Relaxed structures: amorphous SiO2/HfO2 with an oxide layer of 75% Ga and 25% Lu

Each slab has the added oxide between SiO2 below and HfO2 above. Learned potentials melted, quenched and relaxed it. DFT then relaxed only its middle, for up to 12 steps.

A slab (Ga6Hf24Lu2O108Si24), relaxed in r2SCAN:
164
Lattice="10.5 0 0 0 10.5 0 0 0 29" pbc="T T F"
O 4.016 4.548 5.437
O 9.2 5.596 5.509
O 5.059 8.904 5.517
O 6.581 5.103 5.643
O 1.372 5.433 5.556
O 3.246 7.139 5.616
O 7.426 7.683 5.682
O 5.934 2.507 5.8
O 7.062 10.428 5.755
O 8.515 2.015 5.904
O 2.529 9.743 5.895
Si 2.9 5.617 6.024
O 0.161 3.307 6.077
Si 5.436 4.038 6.108
Si 7.759 6.128 6.091
O 0.315 0.647 6.206
Si 0.003 4.905 6.23
Si 3.629 8.592 6.188
Si 6.535 8.962 6.184
Si 7.073 1.446 6.334
Si 9.963 1.967 6.606
Si 1.467 10.311 6.98
O 2.956 5.472 7.649
O 5.168 4.098 7.723
O 7.894 6.068 7.702
O 0.84 8.974 7.698
O 10.377 5.223 7.829
O 3.792 8.636 7.824
O 6.391 8.9 7.823
O 7.075 1.338 7.953
O 2.117 0.875 8.053
O 9.82 1.981 8.226
O 5.305 6.587 8.183
Si 4.356 5.309 8.448
O 4.625 1.343 8.532
Si 5.158 8.145 8.565
Si 9.157 5.873 8.682
Si 3.158 1.291 9.206
Si 6.114 1.597 9.207
O 9.757 7.336 9.224
Si 0.188 8.691 9.161
O 9.767 10.028 9.498
Si 9.816 1.179 9.641
O 6.478 3.051 9.845
O 8.636 4.786 9.813
O 2.737 2.644 9.997
O 4.287 5.047 10.006
O 1.584 8.527 10.042
O 4.506 8.348 10.064
O 6.399 0.452 10.342
O 3.275 0.141 10.373
O 8.709 2.04 10.448
O 0.651 1.37 10.501
Si 7.923 3.478 10.524
Si 3.063 9.027 10.523
Si 1.532 2.569 11.128
O 0.708 3.888 11.482
Si 4.526 5.411 11.572
O 5.818 6.375 11.781
Si 6.671 0.173 11.923
O 3.136 6.021 12.03
O 7.676 3.744 12.103
O 2.963 8.96 12.146
O 4.799 4.041 12.419
O 5.757 9.391 12.369
O 8.208 10.389 12.354
O 2.17 1.88 12.481
O 0.627 6.729 12.721
O 5.905 1.371 12.757
Ga 2.325 7.356 12.855
Ga 6.296 7.669 12.903
Lu 3.932 0.322 12.985
Ga 0.53 4.847 13.044
O 8.077 7.896 13.321
Hf 6.284 3.377 13.423
Si 8.519 9.47 13.701
Si 1.863 2.335 14.094
Ga 9.991 7.274 14.118
O 10.04 9.162 14.123
O 1.636 3.912 14.164
O 9.593 5.305 14.183
O 3.342 1.739 14.54
O 2.863 7.653 14.527
O 0.636 1.437 14.652
O 5.605 7.433 14.67
O 6.564 4.669 14.819
O 4.343 9.849 14.864
O 7.596 10.073 14.863
Si 4.216 8.243 15.125
O 0.441 6.948 15.729
Ga 6.67 6.149 15.835
O 5.718 1.647 15.935
Ga 9.86 5.454 16.041
O 8.382 6.667 16.334
Hf 3.813 0.959 16.424
Hf 6.998 0.285 16.61
Hf 0.516 0.796 16.556
O 2.143 10.116 16.601
O 2.067 2.197 16.662
O 3.974 7.967 16.676
O 8.93 0.931 16.963
Lu 1.598 8.046 17.161
O 9.983 4.31 17.416
O 7.008 8.761 17.447
O 5.921 6.114 17.51
O 5.108 10.294 17.597
O 10.266 9.501 17.775
O 2.866 4.599 17.883
Hf 8.8 7.941 18.113
Hf 5.151 8.11 18.255
Hf 2.155 2.88 18.499
O 0.042 6.864 18.454
O 0.479 1.525 18.616
O 3.818 1.724 18.568
O 7.198 1.01 18.758
O 2.825 7.513 18.798
Hf 9.236 0.482 18.991
Hf 9.841 5.134 19.225
Hf 6.461 5.239 19.339
O 8.128 6.482 19.274
Hf 5.372 0.716 19.437
Hf 3.253 5.724 19.426
O 5.057 6.708 19.724
O 8.507 9.261 19.721
O 8.13 4.019 19.778
O 4.777 4.137 19.816
O 1.18 4.23 19.818
O 4.858 9.38 19.854
O 2.95 5.357 21.444
O 6.452 5.358 21.443
O 9.95 5.357 21.442
O 2.949 0.11 21.456
O 6.452 0.108 21.453
O 9.948 0.109 21.458
O 2.95 2.829 21.643
O 6.448 2.83 21.644
O 9.949 2.83 21.644
O 2.95 8.083 21.648
O 6.449 8.082 21.647
O 9.95 8.082 21.648
Hf 1.2 3.944 21.925
Hf 4.699 3.943 21.927
Hf 8.198 3.944 21.925
Hf 1.2 9.197 21.94
Hf 4.7 9.195 21.938
Hf 8.2 9.196 21.939
Hf 2.949 1.36 23.038
Hf 6.449 1.358 23.037
Hf 9.948 1.362 23.039
Hf 2.949 6.605 23.03
Hf 6.449 6.605 23.03
Hf 9.949 6.604 23.03
O 1.2 0.063 23.415
O 4.704 0.061 23.412
O 8.197 0.063 23.414
O 1.199 5.309 23.4
O 4.701 5.309 23.4
O 8.202 5.31 23.4
O 1.2 2.505 23.455
O 4.698 2.503 23.458
O 8.197 2.505 23.456
O 1.2 7.749 23.459
O 4.698 7.749 23.46
O 8.197 7.75 23.459

A slab (Ga6Hf24Lu2O108Si24), relaxed in r2SCAN:
164
Lattice="10.5 0 0 0 10.5 0 0 0 29" pbc="T T F"
O 4.233 2.712 5.346
O 6.726 3.791 5.276
O 1.91 1.123 5.735
O 9.252 4.657 5.772
O 4.84 5.424 5.939
Si 5.255 3.833 5.961
O 0.233 6.815 6.089
O 0.331 9.541 6.111
Si 3.357 1.663 6.262
Si 7.985 3.82 6.303
O 4.16 0.255 6.489
O 8.288 2.269 6.622
O 8.543 8.26 6.564
Si 10.364 5.351 6.727
Si 10.164 8.204 6.724
Si 1.011 0.326 6.837
O 1.026 4.237 6.87
O 6.202 9.382 6.963
O 4.175 7.852 7.096
Si 4.406 6.244 7.305
Si 4.647 9.438 7.343
O 10.489 1.35 7.542
O 2.946 2.609 7.543
O 5.408 3.419 7.557
Si 7.622 9.087 7.617
O 7.623 4.59 7.694
O 3.037 5.492 7.696
Si 8.918 1.454 7.86
Si 2.288 4.052 7.871
O 8.337 10.475 7.954
O 1.908 10.267 8.061
O 9.9 5.67 8.259
O 10.433 8.205 8.338
Si 6.268 4.406 8.547
O 5.475 5.844 8.514
O 4.267 9.809 8.884
O 7.386 8.302 9.002
O 8.599 2.178 9.258
Si 10.288 6.881 9.265
Si 2.854 10.423 9.351
O 2.035 3.837 9.477
O 3.065 1.41 9.862
O 6.597 3.619 9.889
O 1.137 6.617 10.108
O 9.075 7.003 10.378
Si 7.556 2.43 10.477
Si 2.893 2.873 10.478
Si 7.643 7.783 10.498
O 2.262 9.579 10.554
O 7.004 0.969 10.86
O 4.289 3.513 10.87
O 3.595 6.722 11.046
O 6.389 6.85 10.973
Si 2.019 6.76 11.457
O 7.757 9.027 11.518
O 2.126 2.673 11.909
Si 5.025 6.68 11.867
O 9.993 2.437 12.008
O 7.426 3.194 12.017
Si 1.986 9.621 12.148
Si 7.211 10.426 12.126
Ga 5.531 3.623 12.204
O 1.552 8.069 12.313
O 0.94 0.307 12.473
O 1.682 5.575 12.561
Si 0.862 1.914 12.67
O 5.085 5.315 12.715
O 5.773 10.277 12.821
O 4.93 7.847 12.943
O 3.274 9.917 13.044
O 8.207 0.535 13.214
Ga 8.833 3.074 13.237
Si 4.691 9.316 13.532
O 4.842 2.879 13.72
Lu 2.829 4.007 13.775
Ga 0.328 5.952 13.858
O 9.479 4.678 13.957
O 1.125 2.593 14.133
O 0.001 7.57 14.448
O 8.885 2.354 14.957
Ga 8.112 0.63 15.055
O 4.784 9.163 15.114
O 1.301 4.992 15.196
O 1.234 10.322 15.459
O 6.436 1.11 15.693
Hf 5.184 2.859 15.733
Hf 10.271 3.677 15.733
O 3.785 4.306 15.691
O 8.806 9.657 15.897
O 3.818 1.337 16.023
Hf 0.289 8.649 16.009
Ga 5.157 10.393 16.36
O 6.823 3.769 16.484
O 1.893 7.465 16.815
Hf 2.071 0.855 16.903
O 0.805 2.447 16.895
Lu 2.578 5.441 16.992
O 9.484 7.559 17.314
O 10.032 4.736 17.453
Ga 8.033 8.806 17.475
O 6.387 9.681 17.64
O 1.257 9.72 17.856
O 3.941 10.087 17.908
O 4.96 2.814 18.006
O 4.175 6.58 18.039
O 8.832 2.384 18.086
Hf 6.926 3.272 18.325
Hf 3.039 8.308 18.294
O 9.025 10.041 18.528
O 2.122 4.273 18.732
O 7.305 7.456 18.741
Hf 0.376 3.241 18.915
Hf 9.071 6.266 18.867
Si 8.669 1.032 18.992
O 1.998 1.759 18.968
O 7.26 5.045 19.078
O 7.114 1.186 19.417
Hf 3.59 2.947 19.48
Hf 5.647 6.405 19.455
Hf 5.569 10.164 19.46
Hf 0.398 9.524 19.633
O 1.981 8.348 19.866
O 4.791 8.298 19.896
O 9.972 1.233 19.969
O 4.615 4.68 20.008
O 9.868 4.681 19.961
O 9.777 7.936 19.97
O 4.449 1.157 20.052
O 0.659 2.94 21.645
O 5.909 2.942 21.645
O 0.657 6.43 21.647
O 5.908 6.432 21.647
O 0.655 9.931 21.643
O 5.905 9.936 21.641
O 3.382 2.932 21.845
O 8.63 2.934 21.839
O 3.379 6.43 21.846
O 8.629 6.433 21.843
O 3.377 9.928 21.839
O 8.628 9.934 21.833
Hf 4.491 1.18 22.127
Hf 9.743 1.184 22.125
Hf 4.496 4.682 22.133
Hf 9.746 4.683 22.129
Hf 4.491 8.18 22.129
Hf 9.742 8.183 22.126
Hf 1.907 2.93 23.233
Hf 7.157 2.932 23.229
Hf 1.905 6.427 23.234
Hf 7.157 6.433 23.232
Hf 1.904 9.926 23.23
Hf 7.156 9.932 23.225
O 0.609 1.184 23.599
O 5.86 1.186 23.598
O 0.612 4.683 23.607
O 5.863 4.685 23.608
O 0.608 8.18 23.602
O 5.861 8.187 23.6
O 3.049 1.175 23.652
O 8.301 1.18 23.65
O 3.055 4.678 23.659
O 8.305 4.681 23.653
O 3.05 8.18 23.657
O 8.302 8.186 23.651

A slab (Ga6Hf24Lu2O108Si24), relaxed in r2SCAN:
164
Lattice="10.5 0 0 0 10.5 0 0 0 29" pbc="T T F"
O 2.177 1.953 5.089
O 4.917 3.121 5.351
O 10.025 1.533 5.508
O 7.594 2.522 5.604
O 1.139 9.95 5.609
O 7.888 10.375 5.736
Si 1.027 1.058 5.868
Si 3.613 2.255 5.862
O 4.228 0.771 6.036
O 7.317 7.693 6.133
Si 8.544 1.323 6.152
Si 6.32 3.353 6.188
O 6.665 4.953 6.196
O 0.892 7.412 6.348
O 9.104 5.886 6.469
O 3.289 8.769 6.487
O 0.946 4.78 6.69
Si 1.653 8.799 6.657
Si 7.343 9.203 6.737
Si 7.544 6.204 6.776
Si 0.102 6.146 6.998
Si 4.272 9.977 7.006
O 5.803 9.532 7.128
O 3.107 3.1 7.162
O 1.308 1.248 7.473
O 6.145 2.661 7.667
Si 2.081 4.221 7.698
O 8.712 1.345 7.797
O 8.376 9.32 8.017
O 3.034 5.487 8.053
O 1.35 9.315 8.198
O 3.615 0.023 8.391
O 7.179 6.339 8.355
Si 2.012 0.276 8.585
O 10.498 6.438 8.578
O 8.795 3.859 8.785
Si 8.544 0.18 8.921
O 5.19 5.001 8.875
Si 7.431 2.8 8.957
O 1.016 3.936 8.959
Si 10.175 4.815 9.314
Si 3.726 5.108 9.486
Si 6.468 5.588 9.586
O 7.454 1.287 9.685
O 2 1.213 9.886
O 9.806 10.493 9.876
O 3.37 3.563 9.987
O 6.842 3.947 10.246
O 3.605 6.331 10.522
Si 3.182 2.068 10.599
O 6.154 6.722 10.662
O 4.489 1.12 10.764
O 10.054 5.048 10.893
O 4.512 8.837 10.925
Si 4.72 7.266 11.297
Si 9.957 10.46 11.533
Si 4.7 10.269 11.724
Si 6.361 3.827 12.046
O 9.214 9.124 11.971
O 1.012 10.478 11.981
O 9.187 1.229 12.126
O 2.561 2.209 12.149
O 4.773 4.074 12.187
O 1.819 4.944 12.302
Si 0.253 5.289 12.375
O 6.14 10.249 12.399
O 7.236 5.083 12.473
O 6.787 2.472 12.682
Ga 7.547 0.842 12.769
O 3.462 10.348 12.79
Si 2.104 0.718 12.914
O 10.486 6.754 12.944
O 4.761 6.969 12.857
Ga 3.121 3.932 12.972
Ga 9.306 8.041 13.39
O 10.031 4.269 13.457
Ga 6.931 6.186 13.841
O 7.652 7.793 14.034
O 1.581 1.083 14.35
O 7.928 0.036 14.457
Ga 4.313 7.197 14.631
O 5.117 1.285 14.843
O 3.138 3.597 14.776
Si 9.56 4.601 14.955
O 10.194 8.704 15.025
O 5.569 5.801 15.066
O 2.583 7.187 15.128
O 4.976 8.783 15.07
O 8.116 5.3 15.178
Hf 6.047 10.258 15.457
Hf 4.738 2.923 15.824
O 9.693 3.179 15.802
O 0.154 5.559 15.758
Lu 1.442 2.383 15.99
Hf 9.25 10.211 15.954
Hf 1.005 7.517 16.113
O 6.708 3.284 16.205
O 7.622 0.881 16.728
O 0.111 0.848 16.762
Hf 6.651 5.331 16.82
O 3.451 1.924 17.014
Ga 8.284 2.69 17.034
O 4.851 4.457 17.288
O 5.809 7.038 17.486
O 9.486 7.062 17.511
O 5.489 10.182 17.508
O 1.348 9.028 17.587
O 1.275 3.789 17.699
O 8.406 4.442 17.824
Hf 10.283 5.148 17.836
O 1.758 6.442 17.762
O 8.929 9.614 17.941
Lu 3.097 4.719 18.251
Hf 3.856 0.575 18.561
Hf 0.184 0.116 18.722
Hf 7.129 0.346 18.675
O 8.812 1.778 18.779
O 1.89 1.192 18.989
O 5.49 1.703 18.983
Hf 1.94 7.833 19.245
O 3.663 9.003 19.207
Hf 5.459 7.691 19.252
Hf 8.863 7.765 19.265
O 7.047 8.963 19.497
O 10.491 6.125 19.591
O 3.651 6.329 19.56
O 7.178 6.333 19.57
O 0.148 8.83 19.789
O 3.546 3.621 20.182
O 0.137 3.539 20.375
O 7.115 3.567 20.451
O 0.031 1.022 20.652
O 7.197 1.035 20.678
O 3.697 1.094 20.666
Hf 1.821 2.464 20.799
Hf 8.855 2.582 20.85
Hf 5.394 2.59 20.878
O 1.861 7.018 21.27
O 5.363 7.017 21.264
O 8.875 7.014 21.268
Hf 0.133 5.481 21.468
Hf 3.633 5.484 21.467
Hf 7.137 5.481 21.466
O 1.866 9.588 21.946
O 5.371 9.59 21.934
O 8.866 9.584 21.949
O 1.882 4.495 21.965
O 5.383 4.498 21.963
O 8.881 4.491 21.974
Hf 0.111 0.187 22.494
Hf 3.613 0.19 22.483
Hf 7.114 0.189 22.495
O 1.871 1.525 22.649
O 5.37 1.525 22.651
O 8.873 1.521 22.667
Hf 1.868 7.92 23.075
Hf 5.369 7.926 23.07
Hf 8.872 7.917 23.076
O 0.123 6.666 23.213
O 3.622 6.67 23.207
O 7.122 6.672 23.204
O 0.118 9.107 23.795
O 3.624 9.111 23.787
O 7.112 9.11 23.795

A slab (Ga6Hf24Lu2O108Si24), relaxed in r2SCAN:
164
Lattice="10.5 0 0 0 10.5 0 0 0 29" pbc="T T F"
O 7.251 0.693 5.431
O 4.544 0.043 5.514
O 0.292 7.362 5.461
O 9.718 9.804 5.546
O 1.915 9.595 5.586
O 3.735 7.748 5.655
O 5.562 2.706 5.904
O 0.119 4.393 5.879
Si 0.486 8.895 6.031
Si 3.477 9.357 6.036
Si 5.759 1.071 6.067
Si 8.717 0.44 6.162
O 9.642 1.796 6.161
O 4.323 5.068 6.161
Si 0.344 5.976 6.358
Si 3.5 6.407 6.617
Si 5.507 4.121 6.776
O 1.92 6.02 6.835
Si 10.071 3.192 6.873
O 6.832 5.11 6.908
O 9.479 6.137 7.287
O 8.721 3.647 7.638
O 8.28 10.356 7.634
O 5.866 0.78 7.664
O 0.529 8.757 7.665
O 3.595 9.379 7.665
Si 8.234 5.179 7.775
O 4.152 6.838 8.044
O 0.654 3.058 8.089
O 6.113 8.684 8.05
O 5.189 3.599 8.284
Si 6.819 10.139 8.317
Si 4.563 8.34 8.469
O 0.574 0.648 8.661
Si 0.458 9.596 9.037
Si 0.277 2.08 9.318
O 7.775 5.499 9.295
O 3.419 3.058 9.779
Si 4.819 3.864 9.813
O 9.26 2.062 9.859
O 1.732 9.057 9.942
O 6.785 10.494 9.851
O 4.319 8.587 10.047
O 9.727 9.3 10.095
O 4.417 5.422 10.158
O 1.089 2.525 10.609
Si 8.135 5.622 10.877
O 9.064 6.944 10.941
Si 2.936 8.622 10.914
Si 2.522 2.993 11.087
O 5.7 3.439 11.109
Si 6.888 0.136 11.433
Si 8.858 2.47 11.38
O 8.598 4.103 11.359
Si 9.114 8.513 11.409
Si 3.644 5.705 11.535
O 2.799 7.1 11.529
O 2.435 4.524 11.728
O 7.565 1.565 11.77
O 7.734 9.303 11.846
O 3.162 1.831 11.976
O 6.989 5.889 11.979
O 5.425 0.25 12.108
O 3.071 9.686 12.131
Si 3.905 0.511 12.534
O 9.923 2.112 12.509
O 9.915 8.459 12.791
Hf 6.301 4.288 12.864
O 4.519 5.479 12.86
Lu 1.913 5.468 13.983
O 3.807 0.967 14.107
O 7.873 3.371 14.067
O 0.148 4.473 14.322
O 1.22 7.446 14.329
Hf 9.9 2.764 14.362
O 2.95 3.62 14.386
Si 10.355 8.235 14.353
O 1.225 1.582 14.809
Si 2.781 2.137 14.82
O 5.714 4.196 14.855
O 10.319 9.746 14.97
O 5.882 9.659 15.119
O 9.315 7.467 15.399
O 3.17 6.319 15.5
Ga 4.786 5.557 15.628
Lu 7.415 8.581 15.85
O 2.896 9.555 15.798
Ga 1.25 10.391 15.816
Ga 4.592 0.126 15.853
O 6.165 6.784 15.917
Hf 7.144 3.21 16.041
O 9.023 2.228 16.151
O 3.274 1.726 16.301
O 5.972 1.674 16.416
Ga 2.84 7.815 16.52
O 1.121 8.15 17.278
O 7.543 4.729 17.385
O 4.714 4.971 17.442
Hf 9.986 6.927 17.445
O 0.48 5.32 17.535
O 8.042 10.136 17.523
O 0.882 0.485 17.598
O 7.908 7.485 17.746
O 4.344 7.703 17.673
O 4.445 10.481 17.796
Hf 9.35 1.313 18.018
Hf 6.096 6.499 17.966
Hf 2.85 1.498 18.245
Ga 5.962 1.226 18.273
O 7.534 2.257 18.483
O 2.207 3.245 18.702
O 4.596 2.369 18.902
O 9.888 3.004 18.952
Hf 4.062 4.288 19.212
Ga 0.794 4.456 19.19
O 9.839 8.111 19.164
Hf 7.945 9.055 19.244
Hf 1.006 9.262 19.209
Hf 8.094 4.091 19.251
Hf 4.392 9.027 19.272
O 6.141 7.964 19.453
O 2.592 8.237 19.533
O 6.112 5.154 19.64
O 6.219 0.021 19.676
O 9.556 0.118 19.67
O 2.542 0.236 19.73
O 2.512 5.417 19.748
O 9.538 5.431 19.683
O 4.345 4.188 21.348
O 0.847 9.441 21.348
O 4.343 9.437 21.349
O 7.842 9.44 21.346
O 0.845 4.19 21.35
O 7.842 4.191 21.351
O 0.845 1.467 21.543
O 4.344 1.464 21.544
O 7.843 1.466 21.542
O 0.843 6.716 21.542
O 4.344 6.713 21.543
O 7.843 6.715 21.543
Hf 2.593 0.35 21.834
Hf 6.093 0.35 21.834
Hf 9.594 0.353 21.83
Hf 2.593 5.599 21.832
Hf 6.093 5.599 21.834
Hf 9.593 5.601 21.834
Hf 0.845 2.936 22.934
Hf 4.345 2.935 22.932
Hf 7.844 2.935 22.934
Hf 0.845 8.186 22.93
Hf 4.344 8.183 22.933
Hf 7.844 8.186 22.93
O 2.595 4.227 23.305
O 6.091 4.226 23.306
O 9.594 4.229 23.307
O 2.593 9.476 23.306
O 6.094 9.477 23.305
O 9.593 9.479 23.3
O 2.594 1.786 23.361
O 6.095 1.786 23.36
O 9.594 1.788 23.358
O 2.593 7.035 23.357
O 6.094 7.036 23.359
O 9.594 7.038 23.358

A slab (Ga6Hf24Lu2O108Si24), relaxed in r2SCAN:
164
Lattice="10.5 0 0 0 10.5 0 0 0 29" pbc="T T F"
O 6.674 5.241 5.313
O 9.338 4.465 5.453
O 8.583 6.984 5.542
O 5.724 2.921 5.557
O 5.652 0.36 5.686
O 0.932 2.723 5.829
O 3.814 4.537 5.768
O 0.122 8.522 5.784
O 7.84 9.416 5.78
Si 8.158 5.497 5.942
O 5.369 8.294 5.933
O 1.144 0.239 6.027
Si 5.435 4.437 6.011
O 3.397 1.702 6.12
O 3.029 6.829 6.149
Si 9.041 8.372 6.198
Si 5.002 1.686 6.303
Si 6.322 9.556 6.346
Si 0.051 3.935 6.407
Si 1.845 1.586 6.53
O 1.177 5.092 6.629
Si 1.333 9.261 6.631
Si 2.759 5.348 6.73
O 2.973 9.179 6.674
Si 4.019 7.942 6.765
O 5.596 4.886 7.574
O 8.157 5.403 7.57
O 5.412 1.902 7.848
O 9.838 3.473 7.802
O 8.956 8.503 7.82
O 6.14 9.698 7.964
O 1.737 1.59 8.149
O 4.577 7.365 8.201
O 0.969 8.95 8.188
O 3.217 5.222 8.313
Si 8.679 4.283 8.62
Si 4.744 5.787 8.627
Si 9.995 9.21 8.833
O 9.903 0.354 8.882
O 7.448 3.324 9.078
Si 6.213 2.258 9.246
Si 0.8 1.034 9.293
Si 5.999 9.981 9.602
O 6.894 0.862 9.746
O 9.278 5.048 9.92
O 5.27 5.653 10.096
O 4.507 10.316 10.106
O 5.108 2.797 10.271
O 9.986 8.67 10.313
O 6.663 8.813 10.524
O 1.49 1.113 10.653
Lu 3.652 1.458 11.075
Si 8.677 5.387 11.389
O 7.243 4.696 11.529
Si 5.678 5.112 11.559
O 8.506 7.022 11.649
Si 9.812 8.132 11.829
Ga 6.722 7.972 12.105
O 0.527 7.333 12.389
O 4.656 4.299 12.471
O 9.703 4.845 12.509
O 5.671 6.521 12.475
O 9.269 9.357 12.736
O 0.374 2.576 12.848
O 2.926 1.526 12.997
Si 9.737 3.517 13.494
O 8.273 2.884 13.561
Si 1.742 2.26 13.748
Ga 4.375 5.626 13.747
O 7.128 8.441 13.799
Lu 1.103 5.994 13.902
O 2.995 6.666 13.928
Si 8.286 9.526 14.047
O 7.557 0.466 14.087
O 2.214 3.819 14.118
Si 7.745 1.921 14.777
O 10.219 4.148 14.887
O 1.102 1.383 14.969
O 6.395 2.513 15.397
O 4.649 4.819 15.425
O 9.204 9.433 15.425
O 10.183 6.681 15.479
Ga 2.986 4.083 15.789
O 8.9 1.828 15.894
Ga 6.172 4.091 16.186
Hf 10.405 0.583 16.264
Ga 10.392 5.079 16.43
O 1.804 5.407 16.418
O 7.157 5.562 16.421
O 3.01 2.489 16.575
Ga 10.207 8.095 16.553
O 1.061 9.355 16.598
O 9.355 4.892 17.923
O 9.109 0.117 18.014
O 0.943 0.989 18.015
O 8.908 7.808 18.02
O 0.917 7.403 18.132
O 6.579 3.647 18.192
O 3.751 4.348 18.209
Hf 7.555 6.093 18.223
O 3.473 7.663 18.229
O 6.382 7.836 18.166
O 3.503 0.429 18.269
Hf 2.222 9.311 18.317
O 6.577 0.874 18.442
Hf 2.394 2.378 18.377
O 1.202 4.031 18.396
Hf 2.263 5.853 18.5
Hf 7.525 9.464 18.609
Si 7.058 2.324 19.04
O 6.038 5.866 19.644
Hf 10.16 0.647 19.678
Hf 10.197 4.179 19.726
Hf 4.889 7.67 19.684
O 0.771 9.407 19.749
Hf 4.787 0.571 19.794
O 8.535 2.402 19.759
Hf 4.902 4.213 19.776
Hf 10.15 7.557 19.765
O 5.992 9.437 20.007
O 0.574 2.363 20.126
O 3.498 2.384 20.131
O 0.826 5.873 20.074
O 8.722 5.974 20.141
O 3.538 5.91 20.211
O 3.474 9.344 20.213
O 8.701 9.342 20.225
O 5.974 2.407 20.257
O 4.576 0.634 21.847
O 4.571 4.137 21.842
O 9.822 4.151 21.848
O 4.578 7.632 21.85
O 9.828 0.642 21.851
O 9.83 7.656 21.859
O 2.047 0.64 22.043
O 7.297 0.641 22.047
O 2.041 4.14 22.035
O 7.294 4.146 22.041
O 2.048 7.643 22.046
O 7.3 7.645 22.054
Hf 3.158 2.391 22.324
Hf 8.407 2.396 22.328
Hf 3.161 5.889 22.325
Hf 8.412 5.895 22.338
Hf 3.163 9.391 22.33
Hf 8.416 9.396 22.342
Hf 0.574 0.644 23.436
Hf 5.823 0.639 23.435
Hf 0.574 4.144 23.431
Hf 5.819 4.139 23.43
Hf 0.579 7.645 23.441
Hf 5.825 7.638 23.438
O 4.522 2.39 23.8
O 9.773 2.403 23.802
O 4.526 5.883 23.803
O 9.781 5.899 23.811
O 4.528 9.387 23.808
O 9.779 9.403 23.822
O 1.717 2.395 23.853
O 6.964 2.392 23.853
O 1.723 5.89 23.852
O 6.969 5.888 23.862
O 1.723 9.396 23.859
O 6.969 9.392 23.864

A slab (Ga6Hf24Lu2O108Si24), relaxed in r2SCAN:
164
Lattice="10.5 0 0 0 10.5 0 0 0 29" pbc="T T F"
O 9.456 5.36 5.418
O 6.75 5.894 5.44
O 4.896 7.964 5.414
O 4.37 0.25 5.715
O 0.571 7.324 5.714
O 1.628 4.806 5.8
O 2.514 9.02 5.816
O 4.18 5.397 5.872
Si 5.356 6.507 6.033
Si 4.083 9.208 6.138
O 6.089 2.103 6.181
O 3.513 2.834 6.159
Si 8.049 5.33 6.245
Si 0.357 5.767 6.153
O 0.042 10.028 6.168
Si 1.043 8.726 6.375
Si 4.574 1.642 6.532
Si 3.06 4.377 6.473
O 7.927 3.803 6.753
O 8.487 1.21 6.95
Si 7.349 2.369 7.162
Si 9.803 0.37 7.372
O 8.207 6.273 7.565
O 5.62 6.753 7.616
O 4.476 9.098 7.719
O 0.142 5.611 7.774
O 1.114 8.47 7.967
O 4.504 1.344 8.137
O 0.369 1.413 8.077
O 2.906 4.525 8.096
O 9.441 9.755 8.501
Si 4.758 7.742 8.553
O 6.78 2.412 8.698
Si 9.351 6.058 8.679
O 3.315 7.041 8.719
Si 0.017 8.71 9.125
Si 5.452 1.795 9.378
Si 3.048 5.567 9.361
O 9.7 7.405 9.509
Si 0.562 0.964 9.725
O 9.008 4.956 9.793
O 5.479 8.187 9.909
O 0.777 9.794 10.04
O 5.935 0.382 10.107
O 4.33 5.184 10.283
O 2.002 1.326 10.441
O 1.793 5.734 10.357
O 9.756 1.414 10.503
O 5.135 2.779 10.598
Si 5.29 9.506 10.828
O 3.711 9.75 11.085
Lu 7.963 0.698 11.262
Si 8.969 5.016 11.44
Si 4.782 4.163 11.467
Si 2.532 0.292 11.618
O 9.062 9.307 11.695
Si 1.22 6.16 11.826
O 8.107 6.35 11.808
O 0.635 7.682 11.766
O 6.442 9.308 11.942
O 8.382 3.601 11.952
O 10.479 5.156 12.049
O 3.513 3.695 12.35
Ga 7.734 8.013 12.338
Si 0.078 9.036 12.416
O 1.283 10.138 12.444
O 5.87 4.779 12.465
O 3.346 1.113 12.717
O 2.349 6.203 12.978
O 7.326 1.331 13.099
Si 3.465 2.537 13.47
Ga 8.287 2.984 13.674
O 10.004 8.962 13.926
Ga 6.681 5.474 13.963
O 6.953 7.409 13.987
O 9.768 1.85 14.153
O 4.75 2.391 14.402
O 2.151 2.807 14.354
O 8.426 4.933 14.409
Si 2.119 6.505 14.593
Ga 9.504 0.034 14.669
O 0.516 6.381 14.769
Hf 6.187 1.11 14.899
O 5.302 9.717 14.889
O 2.71 7.963 15.003
O 7.411 2.671 15.269
O 7.838 10.183 15.322
O 2.818 5.323 15.431
Hf 0.671 2.456 15.451
O 0.605 0.318 15.633
O 5.884 5.161 15.601
Hf 6.847 8.466 15.683
Ga 3.876 9.033 15.841
Hf 9.554 5.8 15.947
Ga 4.26 5.054 16.406
O 8.599 7.695 16.405
O 10.433 3.974 16.493
O 3.047 10.436 16.779
O 5.912 1.22 16.947
O 5.201 8.053 16.873
Si 1.464 0.191 17.036
Lu 6.784 3.506 17.076
O 1.267 1.798 17.398
O 8.079 5.298 17.413
O 4.522 3.436 17.454
O 0.319 6.69 17.471
O 8.592 2.48 17.893
Hf 9.702 8.405 18.016
O 0.756 9.62 17.973
O 4.187 5.869 18.077
O 8.303 9.773 18.348
Hf 0.018 3.185 18.522
Hf 4.691 1.007 18.559
O 1.917 4.362 18.909
Hf 4.657 7.686 18.919
O 4.529 9.634 18.92
Hf 8.164 1.008 19.199
Hf 4.122 4.135 19.285
O 6.268 4.329 19.312
Hf 1.068 6.111 19.256
O 9.809 4.765 19.445
Hf 7.787 5.551 19.352
O 6.31 1.627 19.628
O 3.419 2.234 19.555
O 6.463 7.157 19.639
O 2.753 7.24 19.7
O 9.761 7.367 19.703
O 9.948 1.78 19.8
O 1.098 0.66 21.372
O 4.608 0.66 21.373
O 8.099 0.658 21.376
O 1.098 5.91 21.372
O 4.605 5.911 21.374
O 8.099 5.907 21.376
O 1.098 3.184 21.565
O 4.601 3.185 21.567
O 8.098 3.183 21.572
O 1.1 8.435 21.564
O 4.603 8.435 21.568
O 8.101 8.434 21.57
Hf 2.85 2.071 21.856
Hf 6.349 2.068 21.861
Hf 9.848 2.068 21.859
Hf 2.851 7.321 21.856
Hf 6.351 7.318 21.86
Hf 9.849 7.319 21.858
Hf 1.099 4.655 22.954
Hf 4.6 4.654 22.956
Hf 8.099 4.654 22.959
Hf 1.102 9.905 22.954
Hf 4.604 9.905 22.957
Hf 8.102 9.904 22.959
O 2.851 0.697 23.325
O 6.35 0.695 23.335
O 9.85 0.697 23.331
O 2.849 5.947 23.326
O 6.349 5.945 23.333
O 9.848 5.947 23.33
O 2.848 3.507 23.38
O 6.347 3.504 23.386
O 9.85 3.506 23.383
O 2.851 8.757 23.381
O 6.351 8.754 23.385
O 9.853 8.756 23.382
